Relaxed structures: In0.5625Ga0.4375As0.0625Sb0.9375/In0.3125Al0.375Ga0.3125Sb on In0.125Al0.875Sb(001)

Each layer is strained to the substrate's lattice, and an alloy is one quasirandom cell.

Bulk In0.5625Ga0.4375As0.0625Sb0.9375, strained in its (001) plane (1 As, 7 Ga, 9 In and 15 Sb atoms), relaxed in r2SCAN+rVV10:
32
Lattice="8.7823 0 0 0 8.7823 0 0 0 12.842" pbc="T T T"
Ga 4.429 4.419 0.747
Ga 4.414 8.743 0.739
In 8.757 8.736 0.723
In 8.745 4.421 0.752
Sb 2.292 0.001 2.293
Sb 2.288 4.389 2.269
Sb 6.492 4.482 2.385
Sb 6.485 8.68 2.412
In 2.251 2.211 3.992
In 6.529 2.221 4.025
Ga 6.522 6.549 4.009
In 2.239 6.573 3.985
Sb 8.686 6.563 5.526
Sb 0.017 2.218 5.65
Sb 4.466 6.484 5.668
Sb 4.369 2.321 5.792
In 8.739 8.74 7.266
In 4.422 8.754 7.267
In 0.07 4.437 7.357
Ga 4.335 4.446 7.367
As 2.309 4.506 8.833
Sb 6.489 4.398 8.933
Sb 2.203 8.678 8.91
Sb 6.566 0.005 9.02
In 2.258 2.311 10.371
Ga 2.262 6.477 10.37
Ga 6.53 2.222 10.469
Ga 6.543 6.567 10.462
Sb 0.028 6.545 11.82
Sb 8.705 2.215 11.925
Sb 4.385 6.565 12.016
Sb 4.474 2.203 12.12

A superlattice of the two layers (9 Al, 1 As, 19 Ga, 20 In and 47 Sb atoms), relaxed in r2SCAN:
96
Lattice="8.7823 0 0 0 8.7823 0 0 0 38.1934" pbc="T T T"
Ga 4.399 4.432 0.7
In 8.762 4.439 0.689
Ga 4.411 8.736 0.729
In 8.746 8.729 0.762
Sb 2.279 4.424 2.255
Sb 6.491 4.469 2.319
Sb 2.298 8.754 2.301
Sb 6.466 8.695 2.416
In 2.251 2.218 3.954
In 6.527 2.24 4.016
Ga 6.514 6.531 3.97
In 2.234 6.569 4.013
Sb 8.665 6.559 5.517
Sb 0.022 2.22 5.629
Sb 4.478 6.473 5.664
Sb 4.36 2.329 5.775
In 4.425 8.757 7.249
In 0.065 4.433 7.344
In 8.733 8.743 7.254
Ga 4.334 4.442 7.369
As 2.304 4.5 8.825
Sb 6.49 4.395 8.929
Sb 2.203 8.675 8.899
Sb 6.564 0.005 9.016
In 2.255 2.307 10.367
Ga 2.263 6.47 10.362
Ga 6.531 2.224 10.465
Ga 6.547 6.565 10.461
Sb 0.034 6.529 11.82
Sb 8.703 2.234 11.923
Sb 4.384 6.56 12.015
Sb 4.474 2.209 12.118
In 8.769 8.739 13.531
Ga 4.434 4.419 13.605
In 8.739 4.421 13.627
Ga 4.409 8.744 13.572
Sb 2.282 0.014 15.123
Sb 2.296 4.373 15.137
Sb 6.505 8.669 15.21
Sb 6.484 4.492 15.273
In 6.545 2.177 16.844
In 2.229 6.584 16.807
In 2.245 2.195 16.869
Ga 6.531 6.594 16.872
Sb 8.708 6.585 18.399
Sb 8.776 2.205 18.529
Sb 4.445 6.589 18.504
Sb 4.405 2.199 18.634
Ga 8.774 4.439 19.979
Al 8.778 8.743 19.977
Ga 4.398 4.438 20.079
Ga 4.395 8.743 20.052
Sb 6.621 4.484 21.543
Sb 2.182 8.746 21.533
Sb 6.599 8.692 21.516
Sb 2.159 4.428 21.553
Al 2.168 2.183 23.034
In 6.617 2.184 23.132
Al 2.173 6.601 23.128
Ga 6.615 6.603 23.13
Sb 4.272 2.198 24.63
Sb 4.402 6.589 24.605
Sb 0.124 2.11 24.726
Sb 8.777 6.672 24.698
Al 0.031 0.005 26.34
In 4.36 0.004 26.34
In 0.035 4.391 26.334
In 4.359 4.392 26.335
Sb 6.673 0.099 27.923
Sb 6.59 4.295 28
Sb 2.106 8.771 28.017
Sb 2.195 4.399 28.097
Al 2.176 2.178 29.568
Ga 6.608 2.179 29.575
Al 2.176 6.602 29.567
In 6.612 6.606 29.565
Sb 4.397 2.175 31.078
Sb 8.779 2.199 31.139
Sb 4.301 6.603 31.139
Sb 0.1 6.582 31.204
Ga 4.363 0.007 32.632
Ga 4.363 4.381 32.602
Al 0.032 0.007 32.692
Ga 0.031 4.381 32.688
Sb 6.554 4.466 34.102
Sb 6.552 8.702 34.111
Sb 2.236 0.033 34.228
Sb 2.234 4.359 34.22
In 6.54 2.193 35.727
Al 2.235 6.59 35.716
Ga 6.531 6.586 35.692
Al 2.252 2.192 35.806
Sb 8.756 6.604 37.132
Sb 0.059 2.174 37.283
Sb 4.403 6.589 37.315
Sb 4.349 2.188 37.462
